Relaxed surfaces of Ni12Te20GaBr3 (P-3m1)

Miller indices refer to the conventional cell with roughly a = 7.7 Å, c = 33.4 Å. A slab's termination, or an adsorbate's site, needn't be the most stable one. Unless it was free, the lattice is the bulk crystal's, which may come from another functional.

A (0001) slab (6 Br, 2 Ga, 24 Ni and 40 Te atoms), relaxed in r2SCAN+rVV10:
72
Lattice="7.7352 0 0 -3.8676 6.6989 0 0 0 44.3834" pbc="T T F"
Br 0 2.214 7.104
Br -1.951 5.592 7.104
Br 1.951 5.592 7.104
Ga 0 4.466 7.596
Te 1.949 1.125 10.234
Te 5.786 1.125 10.234
Te 3.868 4.448 10.234
Te 0 4.466 10.319
Ni 0 0 11.493
Ni 3.868 0.046 11.555
Ni 1.974 3.326 11.555
Ni 5.761 3.326 11.555
Te 0 2.237 12.849
Te 3.868 2.233 12.832
Te -1.931 5.581 12.849
Te 1.931 5.581 12.849
Ni 0 0 14.185
Te 1.96 1.132 15.563
Te 5.775 1.132 15.563
Te 3.868 4.436 15.563
Te 0 4.466 15.568
Ni 0 0 16.859
Ni -1.933 3.35 16.876
Ni 1.933 3.35 16.876
Ni 0 6.698 16.876
Te 3.868 2.233 18.171
Te 0 2.257 18.192
Te -1.913 5.57 18.192
Te 1.913 5.57 18.192
Ni 0 0 19.525
Te 1.955 1.128 20.88
Te 5.781 1.128 20.88
Te 3.868 4.442 20.88
Te 0 4.466 20.884
Ni 0 0 22.192
Ni 3.868 0 22.192
Ni -1.934 3.349 22.192
Ni 1.934 3.349 22.192
Te 3.868 2.233 23.499
Te 0 2.257 23.503
Te -1.913 5.57 23.503
Te 1.913 5.57 23.503
Ni 0 0 24.858
Te 1.955 1.129 26.192
Te 5.78 1.129 26.192
Te 3.868 4.441 26.192
Te 0 4.466 26.212
Ni 0 0 27.525
Ni 3.868 0.001 27.507
Ni 1.935 3.349 27.507
Ni 5.801 3.349 27.507
Te 3.868 2.233 28.815
Te 0 2.263 28.82
Te -1.908 5.567 28.82
Te 1.908 5.567 28.82
Ni 0 0 30.198
Te 1.937 1.118 31.535
Te 5.798 1.118 31.535
Te 3.868 4.462 31.535
Te 0 4.466 31.552
Ni -1.894 3.373 32.828
Ni 1.894 3.373 32.828
Ni 0 6.653 32.828
Ni 0 0 32.891
Te 3.868 2.233 34.064
Te 0 2.251 34.15
Te -1.918 5.573 34.15
Te 1.918 5.573 34.15
Ga 3.868 2.233 36.787
Br 1.917 1.107 37.279
Br 5.818 1.107 37.279
Br 3.868 4.485 37.279
